Relaxed structures from a DFT study of an O vacancy near the interface of amorphous Al2O3 on amorphous In3GaZn2O8

They can include metastable forms and reference structures, such as a clean host or a free molecule. Learned potentials proposed many of the starting structures, and made any amorphous part.

A reaction's end (Al52Ga10H2In30O157Zn20, charge +2), relaxed in r2SCAN:
271
Lattice="11 0 0 0 11 0 0 0 26.1985" pbc="T T T"
O 7.546 9.483 0.246
O 0.344 10.069 0.213
In 8.244 3.529 0.408
In 2.556 3.733 0.645
O 5.544 7.159 0.625
Zn 6.963 0.25 0.819
Zn 3.624 0.325 0.777
O 9.232 5.184 1.027
Ga 5.73 5.269 1.051
In 3.471 7.444 1.104
In 9.403 9.116 1.072
O 5.986 3.197 1.16
O 1.323 7.73 1.175
O 3.852 5.21 1.421
In 0.094 6.029 1.429
Zn 0.049 2.433 1.628
O 9.184 2.236 1.709
O 3.275 9.661 1.735
O 3.297 2.031 1.913
Zn 1.34 9.718 1.958
O 1.044 3.972 2.296
O 5.843 0.112 2.427
O 9.428 7.503 2.405
O 0.855 0.785 2.553
O 8.838 10.533 2.554
Zn 8.448 5.742 2.718
In 5.327 2.125 2.788
O 6.518 5.62 2.764
O 3.945 7.241 3.177
Zn 4.083 5.164 3.41
Ga 10.311 0.106 3.487
Ga 2.327 1.536 3.454
Zn 8.86 2.742 3.519
O 0.538 6.5 3.635
O 0.218 9.441 3.624
In 4.276 9.448 3.559
O 7.156 1.976 3.932
O 9.425 4.51 4.032
Ga 10.17 7.74 4.107
In 7.249 10.693 4.116
O 4.671 3.509 4.227
O 6.13 8.924 4.237
O 3.518 0.352 4.264
In 0.614 4.421 4.342
Zn 2.29 7.107 4.255
O 10.043 1.516 4.595
In 6.359 6.874 4.551
O 2.615 5.281 4.831
O 1.76 2.556 4.886
O 8.502 7.112 4.996
O 2.916 8.698 5.198
Zn 1.151 9.479 5.348
O 8.826 10.165 5.538
In 6.309 2.861 5.623
O 6.81 4.974 5.682
O 10.806 8.095 5.903
Zn 4.286 0.482 6.013
O 6.328 0.507 5.961
In 3.164 3.843 6.128
In 8.911 5.01 6.06
O 5.145 6.922 6.287
In 9.115 1.051 6.427
O 0.056 4.787 6.376
Zn 1.181 1.528 6.482
O 4.513 2.337 6.628
O 8.133 2.959 6.763
In 8.82 8.4 6.778
O 1.268 10.608 6.854
Zn 0.328 6.55 7.06
In 3.818 8.236 7.074
Zn 5.836 5.452 7.313
O 10.635 1.772 7.555
O 4.281 10.288 7.596
O 2.098 2.847 7.699
O 9.296 6.446 7.671
O 1.71 7.74 7.871
O 7.117 8.787 7.902
In 6.375 10.79 7.969
O 4.139 4.683 8.055
Ga 0.878 9.456 8.194
O 8.287 0.567 8.335
In 3.965 2.516 8.68
O 10.117 9.196 8.825
In 7.761 2.774 8.854
In 0.35 3.097 8.915
O 6.795 4.819 8.941
O 5.916 1.708 8.973
O 4.286 7.991 9.174
Zn 8.608 5.6 9.29
O 9.46 3.84 9.667
In 6.449 8.079 9.709
Zn 2.184 7.483 9.797
O 1.742 9.64 9.833
In 3.869 10.095 9.791
O 3.18 1.068 9.959
In 4.723 5.218 10.003
In 9.241 10.969 10.035
O 5.999 10.096 10.239
O 10.784 1.331 10.361
O 8.405 7.244 10.405
Ga 10.077 8.061 10.37
O 1.591 3.713 10.472
Zn 1.445 0.429 10.649
O 0.429 6.893 10.626
O 4.519 3.274 10.721
O 7.973 1.653 10.864
Zn 5.952 1.793 10.95
O 3.094 6.285 11.03
O 5.896 6.534 11.095
Ga 2.886 2.79 11.545
O 9.811 9.533 11.545
In 9.621 2.577 11.673
In 1.293 5.338 11.863
O 3.7 9.501 11.944
Zn 7.612 6.84 12.211
O 2.058 1.295 12.299
In 4.386 7.457 12.259
Zn 5.604 10.286 12.34
O 10.46 4.194 12.542
O 5.394 1.147 12.645
H 8.895 4.838 12.674
O 7.91 4.91 12.74
O 6.201 8.492 12.751
O 2.761 4.094 12.851
O 10.098 1.293 13.345
Ga 9.937 9.062 13.351
O 8.666 7.724 13.607
Ga 0.911 1.391 13.691
In 2.513 9.478 13.661
O 0.626 8.431 13.758
O 0.842 5.69 14.015
O 3.374 7.529 14.002
O 5.569 3.762 14.141
Ga 5.963 1.857 14.222
Al 10.941 4.233 14.245
Al 7.268 4.24 14.264
Zn 3.754 4.385 14.386
O 7.739 2.516 14.471
In 7.089 8.722 14.607
O 1.417 10.94 14.636
O 0.951 2.89 14.733
O 6.462 10.682 14.72
O 9.411 9.977 14.921
Al 0.747 7.119 14.959
H 9.569 4.425 15.11
In 9.139 1.125 15.261
O 7.307 5.635 15.409
O 3.149 9.393 15.736
Al 3.652 7.637 15.843
O 4.06 5.775 15.875
O 10.247 7.298 15.91
O 5.664 7.695 15.929
O 5.289 1.608 15.99
O 1.939 6.91 16.213
O 3.017 3.551 16.276
Al 8.71 6.459 16.271
Al 1.921 10.531 16.332
Al 6.195 0.131 16.404
Al 5.748 5.855 16.413
Al 9.851 9.012 16.365
Al 1.247 2.666 16.527
O 10.402 2.122 16.684
Al 2.362 5.221 16.703
O 8.152 8.247 16.668
O 7.904 0.375 16.875
O 2.091 1.175 16.903
Al 4.538 2.893 16.986
O 0.648 4.356 16.98
O 0.356 9.758 16.97
O 5.74 4.199 17.233
Al 9.832 3.647 17.426
O 5.535 9.839 17.394
O 8.901 5.197 17.487
Al 6.508 8.263 17.522
O 8.076 2.909 17.83
O 3.906 7.753 17.874
O 6.653 6.421 17.951
Al 7.282 4.458 18.119
O 2.632 10.282 18.215
Al 7.948 1.269 18.405
Al 4.115 9.415 18.363
O 4.204 2.08 18.487
O 2.557 5.329 18.452
Al 0.875 9.662 18.713
Al 2.549 1.173 18.75
O 1.435 2.632 18.797
Al 2.737 6.986 18.97
O 6.464 0.643 19.149
O 10.214 3.542 19.204
Al 1.143 4.415 19.157
O 1.359 8.035 19.176
O 6.828 8.561 19.253
O 10.174 9.139 19.271
O 9.356 0.928 19.41
O 0.054 5.794 19.452
O 0.832 0.266 19.563
Al 10.904 1.898 19.567
Al 7.223 6.832 19.726
O 7.519 4.794 19.863
Al 10.687 7.48 19.924
Al 5.079 1.591 19.993
Al 9.448 5.082 19.991
O 8.94 6.856 20.025
O 4.534 9.397 20.145
Al 6.374 10.022 20.312
Al 9.485 10.383 20.286
O 3.355 0.925 20.425
O 3.438 6.808 20.569
O 1.846 4.35 20.927
O 5.929 6.423 20.879
O 5.932 2.875 20.974
O 7.971 10.242 21.074
O 0.448 1.949 21.292
Al 6.122 4.67 21.347
Al 4.825 7.799 21.324
O 5.576 0.405 21.387
Al 0.962 0.235 21.501
O 2.074 9.856 21.544
Al 3.791 10.518 21.5
O 0.149 7.466 21.638
O 9.846 4.672 21.655
Al 2.947 5.538 21.681
O 10.42 10.436 21.751
O 6.168 8.823 21.966
Al 1.374 3.133 22.124
O 4.362 4.6 22.218
Al 6.513 1.709 22.323
Al 1.695 8.197 22.409
Al 0.108 5.796 22.561
O 3.618 8.313 22.595
O 8.174 2.316 22.702
Al 7.55 9.605 22.671
O 7.179 4.883 22.838
O 1.883 6.344 22.83
O 2.763 2.441 23.021
Al 8.815 4.122 22.996
O 3.981 10.943 23.303
O 1.022 0.452 23.439
O 0.64 4.087 23.36
Al 10.434 10.016 23.449
Al 4.14 3.426 23.531
O 8.965 8.917 23.484
O 7.017 0.105 23.572
O 5.584 2.414 23.695
O 9.796 5.904 23.788
Al 2.655 0.887 23.901
O 0.734 8.835 23.874
O 4.977 6.446 24.068
Al 6.525 5.775 24.247
Al 4.113 7.914 24.226
Al 8.549 1.531 24.277
Al 9.213 7.394 24.437
Al 5.404 10.807 24.364
O 9.832 0.34 24.581
O 9.338 3.371 24.618
O 5.355 9.103 24.829
O 7.52 7.126 24.858
Al 0.062 3.863 24.987
O 3.995 3.394 25.311
Al 0.53 0.614 25.378
O 2.785 8.038 25.357
O 2.346 0.617 25.573
Al 5.675 2.591 25.6
O 6.567 4.61 25.581
Al 0.996 8.41 25.636
O 7.451 1.794 25.661
O 5.18 0.772 25.84
O 10.243 7.772 25.81
Al 6.515 8.22 25.844
O 0.468 2.343 25.873
O 1.007 4.966 25.99

A reaction's end (Al52Ga10H2In30O157Zn20, charge +2), relaxed in r2SCAN:
271
Lattice="11 0 0 0 11 0 0 0 26.1985" pbc="T T T"
O 0.335 10.06 0.211
O 7.543 9.473 0.255
In 8.233 3.525 0.414
In 2.556 3.759 0.632
O 5.533 7.149 0.584
Zn 6.939 0.24 0.813
Zn 3.604 0.348 0.778
O 9.222 5.195 1.002
Ga 5.73 5.272 1.036
In 3.475 7.462 1.103
In 9.4 9.114 1.086
O 5.989 3.207 1.155
O 1.328 7.729 1.165
O 3.854 5.224 1.413
In 0.092 6.032 1.424
Zn 0.054 2.459 1.623
O 9.191 2.254 1.722
O 3.277 9.68 1.737
O 3.301 2.058 1.903
Zn 1.342 9.714 1.955
O 1.037 4.019 2.275
O 5.852 0.131 2.434
O 9.447 7.503 2.422
O 0.866 0.812 2.542
O 8.857 10.537 2.572
O 6.523 5.648 2.749
Zn 8.454 5.75 2.703
In 5.335 2.14 2.797
O 3.968 7.272 3.168
Ga 2.34 1.555 3.448
Zn 4.125 5.2 3.402
Ga 10.336 0.128 3.485
Zn 8.883 2.762 3.539
O 0.573 6.545 3.645
O 0.244 9.465 3.628
In 4.298 9.484 3.56
O 7.172 1.998 3.936
O 9.446 4.542 4.018
Ga 10.193 7.767 4.129
In 7.272 10.725 4.136
O 4.702 3.542 4.219
O 6.163 8.951 4.209
O 3.553 0.398 4.265
In 0.646 4.47 4.331
Zn 2.33 7.147 4.277
O 10.062 1.524 4.611
In 6.398 6.914 4.551
O 2.659 5.317 4.823
O 1.769 2.597 4.86
O 8.529 7.158 5.025
O 2.979 8.729 5.219
Zn 1.204 9.495 5.349
In 6.341 2.894 5.63
O 8.828 10.186 5.583
O 6.837 5.015 5.677
O 10.836 8.15 5.918
Zn 4.31 0.528 6.032
O 6.352 0.526 5.979
In 8.95 5.065 6.046
In 3.194 3.869 6.109
O 0.091 4.856 6.348
O 5.236 7.029 6.326
In 9.151 1.073 6.455
Zn 1.198 1.571 6.464
O 4.545 2.388 6.627
O 8.188 3.002 6.74
In 8.834 8.451 6.836
O 1.331 10.657 6.828
Zn 0.394 6.613 7.047
In 3.901 8.316 7.132
Zn 5.869 5.513 7.306
O 10.683 1.74 7.614
O 4.301 10.356 7.625
O 2.125 2.875 7.658
O 9.368 6.51 7.656
O 1.79 7.823 7.88
In 6.411 10.823 8.004
O 4.199 4.746 8.072
O 7.214 8.839 8.114
Ga 0.949 9.547 8.203
O 8.324 0.63 8.368
In 3.98 2.614 8.697
In 7.774 2.821 8.827
O 5.937 1.785 8.912
O 6.868 4.862 8.917
O 10.196 9.287 8.857
In 0.411 3.06 8.974
Zn 8.642 5.691 9.231
O 4.385 8.138 9.305
O 9.499 3.924 9.62
Zn 2.333 7.588 9.785
O 1.791 9.762 9.85
In 3.915 10.203 9.86
O 3.23 1.173 10.022
In 4.909 5.221 10.018
In 6.586 8.304 10.041
In 9.342 0.117 10.071
O 1.884 3.711 10.3
O 6.011 10.362 10.252
Ga 10.19 8.144 10.377
O 10.818 1.489 10.497
O 8.55 7.264 10.455
Zn 1.469 0.537 10.7
O 0.583 7.015 10.653
O 4.676 3.3 10.758
Zn 5.998 1.608 10.908
O 7.999 1.715 10.869
O 3.238 6.313 10.962
O 6.066 6.503 11.177
Ga 3.051 2.792 11.558
In 1.453 5.298 11.612
O 9.915 9.598 11.588
In 9.386 3.01 11.658
O 3.638 9.534 12.048
Zn 7.898 6.371 12.121
In 4.474 7.509 12.201
O 2.146 1.368 12.348
O 10.911 4.15 12.381
O 6.226 8.673 12.532
O 5.248 1.307 12.685
O 8.152 4.564 12.701
O 2.826 4.196 12.821
Zn 5.396 10.415 12.764
Ga 9.894 8.994 13.343
O 8.671 7.598 13.516
O 10.179 1.936 13.555
Ga 1.027 1.476 13.738
H 10.26 5.963 13.735
In 2.349 9.274 13.65
O 3.434 7.363 13.946
O 0.506 8.238 13.906
Al 10.742 3.802 14.114
Ga 5.809 2.102 14.207
O 5.666 3.985 14.237
Zn 3.858 4.7 14.239
Al 7.492 4.202 14.285
O 10.954 5.634 14.333
O 7.614 2.403 14.505
In 7.029 8.517 14.466
O 1.288 10.873 14.549
O 6.259 10.428 14.657
O 1.139 2.976 14.807
O 9.37 10.008 14.835
H 9.378 3.935 15.098
Al 0.469 7.048 15.237
In 9.116 1.16 15.266
O 7.404 5.659 15.398
O 2.973 9.249 15.69
Al 3.615 7.541 15.807
O 5.252 1.582 15.94
O 4.058 5.705 15.927
O 5.595 7.617 15.865
O 1.899 6.716 16.113
O 10.082 7.377 16.248
Al 6.12 0.055 16.277
Al 5.793 5.758 16.326
Al 1.819 10.483 16.268
O 3.028 3.481 16.427
Al 9.676 9.138 16.396
Al 1.307 2.627 16.59
Al 8.51 6.531 16.603
O 7.983 8.397 16.602
O 10.454 2.04 16.688
Al 2.39 5.11 16.748
O 7.84 0.275 16.8
O 2.115 1.092 16.857
Al 4.549 2.834 17.018
O 0.251 9.801 16.955
O 0.645 4.297 17.091
O 5.766 4.157 17.253
O 5.414 9.838 17.345
Al 9.864 3.566 17.409
O 8.898 5.077 17.539
Al 6.382 8.289 17.455
O 8.086 2.767 17.785
O 6.81 6.441 17.805
O 3.879 7.707 17.856
Al 7.31 4.289 18.125
O 2.57 10.21 18.198
Al 7.914 1.135 18.364
Al 4.057 9.375 18.377
O 4.222 1.977 18.491
O 2.555 5.294 18.485
Al 2.545 1.088 18.735
Al 0.823 9.619 18.683
O 1.434 2.546 18.776
Al 2.717 6.948 18.98
Al 1.115 4.354 19.123
O 1.317 7.979 19.111
O 6.454 0.546 19.161
O 10.195 3.461 19.207
O 6.745 8.515 19.198
O 10.134 9.086 19.256
O 9.332 0.84 19.369
Al 10.883 1.824 19.547
O 0.033 5.734 19.45
O 0.799 0.201 19.564
Al 7.192 6.801 19.667
O 7.481 4.726 19.836
Al 9.426 5.023 19.95
O 8.908 6.805 19.94
Al 10.663 7.424 19.888
Al 5.065 1.503 20.007
O 4.499 9.339 20.146
Al 6.346 9.959 20.309
Al 9.464 10.324 20.289
O 3.332 0.842 20.423
O 3.398 6.785 20.584
O 5.891 6.366 20.801
O 1.821 4.297 20.909
O 5.912 2.811 20.968
O 7.949 10.164 21.062
O 0.425 1.9 21.276
Al 6.095 4.618 21.318
Al 4.807 7.74 21.329
O 5.556 0.337 21.397
Al 0.937 0.189 21.489
O 2.027 9.799 21.533
Al 3.754 10.432 21.52
O 9.799 4.657 21.633
O 0.119 7.428 21.606
Al 2.913 5.487 21.666
O 10.389 10.405 21.754
O 6.165 8.749 21.95
Al 1.342 3.09 22.108
O 4.34 4.559 22.194
Al 6.5 1.655 22.324
Al 1.661 8.158 22.398
Al 0.075 5.765 22.535
O 3.603 8.324 22.581
O 8.156 2.287 22.696
Al 7.526 9.563 22.673
O 7.15 4.86 22.809
O 1.857 6.313 22.811
O 2.735 2.414 23.014
Al 8.783 4.093 22.976
O 0.603 4.056 23.332
O 3.95 10.915 23.311
O 0.999 0.412 23.433
Al 4.123 3.389 23.514
O 8.949 8.9 23.495
Al 10.419 10.001 23.456
O 6.995 0.077 23.558
O 5.563 2.374 23.687
O 9.788 5.887 23.781
Al 2.625 0.864 23.897
O 0.706 8.796 23.866
O 4.975 6.458 23.988
Al 6.509 5.766 24.219
Al 4.111 7.919 24.211
Al 8.548 1.534 24.282
Al 9.211 7.375 24.442
Al 5.385 10.808 24.363
O 9.816 0.33 24.585
O 9.312 3.361 24.605
O 7.511 7.109 24.845
O 5.359 9.099 24.816
Al 0.039 3.865 24.971
O 3.988 3.393 25.294
O 2.785 8.039 25.345
Al 0.507 0.611 25.388
O 2.322 0.625 25.573
Al 5.668 2.594 25.592
O 6.546 4.598 25.552
Al 0.989 8.397 25.63
O 7.441 1.787 25.66
O 5.168 0.77 25.841
O 10.233 7.759 25.82
Al 6.52 8.216 25.829
O 0.435 2.344 25.862
O 0.997 4.968 25.963

A reaction's end (Al52Ga10H2In30O157Zn20, charge +2), relaxed in r2SCAN:
271
Lattice="11 0 0 0 11 0 0 0 26.1985" pbc="T T T"
O 0.365 10.114 0.197
In 8.297 3.493 0.324
O 7.535 9.444 0.26
In 2.54 3.776 0.593
O 5.573 7.102 0.582
Zn 6.899 0.2 0.837
Zn 3.559 0.392 0.77
Ga 5.742 5.224 1.046
O 9.251 5.185 0.976
In 3.509 7.459 1.095
In 9.401 9.15 1.118
O 5.973 3.183 1.162
O 1.364 7.763 1.181
O 3.86 5.218 1.413
In 0.109 6.068 1.417
Zn 0.047 2.52 1.57
O 9.185 2.271 1.726
O 3.286 9.715 1.723
O 3.303 2.093 1.9
Zn 1.348 9.748 1.943
O 1.033 4.056 2.272
O 9.432 7.513 2.437
O 5.852 0.133 2.474
O 0.862 0.863 2.532
O 8.845 10.569 2.585
Zn 8.459 5.74 2.662
In 5.325 2.151 2.824
O 6.53 5.636 2.766
O 4.004 7.298 3.157
Ga 2.338 1.593 3.434
Zn 4.134 5.22 3.395
Ga 10.337 0.186 3.468
Zn 8.876 2.795 3.531
In 4.331 9.535 3.529
O 0.585 6.586 3.648
O 0.229 9.507 3.609
O 7.169 2.024 3.957
O 9.446 4.572 4.023
Ga 10.19 7.792 4.133
O 4.706 3.57 4.245
O 6.169 8.983 4.249
In 7.286 10.754 4.169
O 3.586 0.464 4.256
In 0.648 4.51 4.321
Zn 2.355 7.184 4.251
In 6.414 6.938 4.55
O 10.041 1.552 4.624
O 1.772 2.636 4.847
O 2.668 5.357 4.823
O 8.536 7.195 5.056
O 3.008 8.78 5.177
Zn 1.221 9.528 5.304
O 8.822 10.222 5.623
In 6.365 2.929 5.659
O 6.848 5.043 5.699
O 10.855 8.195 5.912
Zn 4.327 0.57 6.034
O 6.383 0.583 6.021
In 8.962 5.108 6.05
In 3.208 3.88 6.075
O 0.102 4.887 6.348
O 5.261 7.065 6.343
Zn 1.213 1.597 6.431
In 9.133 1.106 6.484
O 4.562 2.425 6.652
O 8.207 3.046 6.802
O 1.405 10.692 6.78
In 8.854 8.491 6.862
Zn 0.424 6.653 7.024
In 3.929 8.382 7.094
Zn 5.881 5.544 7.322
O 10.713 1.718 7.594
O 2.13 2.912 7.648
O 4.323 10.41 7.639
O 9.399 6.547 7.666
O 1.843 7.877 7.822
In 6.435 10.899 8.043
O 4.22 4.788 8.114
O 7.223 8.903 8.13
Ga 0.962 9.59 8.144
O 8.346 0.698 8.453
In 3.976 2.671 8.708
O 10.211 9.344 8.788
In 7.815 2.879 8.907
In 0.382 3.063 8.938
O 6.906 4.904 8.942
O 5.94 1.869 8.963
Zn 8.694 5.718 9.239
O 4.396 8.2 9.336
O 9.57 3.99 9.725
Zn 2.415 7.662 9.72
O 1.815 9.811 9.793
In 3.931 10.271 9.854
In 4.969 5.239 10.038
O 3.221 1.237 10.074
In 6.615 8.371 10.05
In 9.29 0.205 10.215
O 1.868 3.675 10.284
Ga 10.195 8.213 10.286
O 6.019 10.43 10.261
O 0.603 7.077 10.442
O 8.572 7.32 10.427
O 10.816 1.551 10.496
Zn 1.424 0.522 10.671
O 4.629 3.36 10.83
O 8.007 1.853 10.937
Zn 6.01 1.711 10.953
O 3.245 6.326 10.965
O 6.09 6.557 11.176
In 1.392 5.375 11.323
Ga 3.014 2.704 11.542
O 9.975 9.591 11.585
In 9.47 3.065 11.857
Zn 7.952 6.409 12.083
In 4.498 7.595 12.137
O 3.599 9.559 12.054
O 1.996 1.351 12.355
O 0.012 4.351 12.528
O 6.215 8.764 12.51
O 8.107 4.59 12.64
O 5.18 1.368 12.69
Zn 5.355 10.48 12.79
O 2.683 4.134 12.876
O 9.925 1.443 13.313
Ga 9.926 8.896 13.333
O 8.603 7.609 13.477
Ga 0.726 1.185 13.645
In 2.325 9.167 13.631
Al 1.166 4.021 13.804
O 0.532 8.003 13.797
O 3.514 7.249 13.932
Zn 3.844 5.17 14.042
O 5.493 4.096 14.052
Al 7.27 4.318 14.142
Ga 5.7 2.218 14.204
H 9.675 4.655 14.417
O 7.532 2.59 14.542
In 7.04 8.583 14.455
O 1.166 10.662 14.523
O 6.245 10.483 14.635
O 1.017 2.61 14.746
O 9.344 9.887 14.825
O 1.304 5.34 14.884
H 9.772 4.386 15.108
In 8.978 1.141 15.193
Al 0.652 6.924 15.237
O 7.297 5.657 15.344
O 3.095 9.324 15.598
O 5.144 1.628 15.893
Al 3.643 7.612 15.924
O 5.611 7.651 15.866
O 3.988 5.754 15.955
O 10.091 7.185 16.023
Al 1.806 10.405 16.247
Al 6.025 0.1 16.251
Al 9.741 8.966 16.317
O 2.868 3.47 16.392
Al 5.719 5.778 16.361
O 1.925 7.074 16.428
Al 8.495 6.452 16.498
O 10.285 2.035 16.619
Al 1.184 2.567 16.556
Al 2.234 5.166 16.578
O 8.048 8.303 16.635
O 7.733 0.321 16.754
O 1.977 1.024 16.865
O 0.262 9.654 16.943
Al 4.401 2.868 16.991
O 5.682 4.145 17.222
O 0.503 4.198 17.169
O 5.42 9.851 17.343
O 8.81 4.992 17.43
Al 9.772 3.485 17.514
Al 6.404 8.287 17.46
O 6.759 6.406 17.812
O 7.991 2.732 17.875
O 3.979 7.724 17.889
Al 7.23 4.272 18.113
O 2.561 10.149 18.172
Al 7.87 1.082 18.366
O 4.157 1.934 18.446
O 2.491 5.271 18.367
Al 4.085 9.389 18.41
Al 2.472 1.034 18.721
Al 0.81 9.545 18.686
O 1.356 2.482 18.799
Al 2.708 6.915 18.874
Al 1.109 4.318 19.059
O 6.421 0.494 19.193
O 1.317 7.932 19.175
O 6.758 8.503 19.204
O 10.081 3.389 19.298
O 10.13 9.018 19.277
O 9.308 0.761 19.351
O 10.995 5.658 19.491
O 0.784 0.139 19.571
Al 10.841 1.773 19.591
Al 7.185 6.773 19.655
O 7.447 4.706 19.831
Al 10.661 7.364 19.919
Al 5.016 1.464 19.965
Al 9.394 4.975 20.036
O 8.893 6.757 19.968
O 4.505 9.325 20.168
Al 6.347 9.927 20.343
Al 9.456 10.259 20.297
O 3.319 0.786 20.398
O 3.418 6.737 20.492
O 1.847 4.237 20.846
O 5.896 6.352 20.806
O 5.864 2.788 20.92
O 7.947 10.133 21.1
O 0.411 1.852 21.302
Al 6.06 4.604 21.292
Al 4.791 7.71 21.288
O 5.527 0.313 21.427
Al 0.926 0.142 21.5
Al 3.747 10.401 21.54
Al 2.919 5.454 21.581
O 0.098 7.383 21.64
O 2.03 9.767 21.56
O 9.721 4.663 21.744
O 10.385 10.354 21.764
O 6.158 8.713 21.95
Al 1.373 3.056 22.075
O 4.336 4.537 22.166
Al 6.412 1.659 22.266
Al 1.666 8.114 22.399
Al 0.12 5.733 22.57
O 3.615 8.268 22.564
O 8.104 2.128 22.672
Al 7.54 9.467 22.689
O 7.121 4.762 22.791
O 1.907 6.284 22.753
Al 8.675 3.854 22.912
O 2.765 2.365 22.968
O 0.672 4.041 23.293
O 3.931 10.863 23.346
O 0.988 0.378 23.453
Al 4.115 3.38 23.502
O 8.978 8.831 23.506
Al 10.443 9.954 23.471
O 7.016 10.972 23.631
O 5.554 2.344 23.675
Al 2.615 0.854 23.902
O 0.728 8.755 23.879
O 10.12 5.916 24.015
O 5.007 6.4 24.008
Al 8.352 1.232 24.238
Al 6.54 5.7 24.215
Al 4.126 7.855 24.195
Al 5.366 10.741 24.391
O 9.259 3.455 24.547
Al 9.294 7.342 24.505
O 9.784 0.271 24.577
O 7.571 7.035 24.832
O 5.383 9.029 24.804
Al 10.955 4.079 24.896
O 3.992 3.389 25.278
O 2.813 8.03 25.343
Al 0.463 0.696 25.369
O 6.556 4.535 25.549
O 2.288 0.758 25.584
Al 5.662 2.582 25.601
O 7.424 1.737 25.662
Al 1.017 8.424 25.65
O 5.153 0.738 25.844
O 0.335 2.447 25.805
Al 6.559 8.153 25.814
O 10.247 7.82 25.898
O 1.036 5.025 25.96
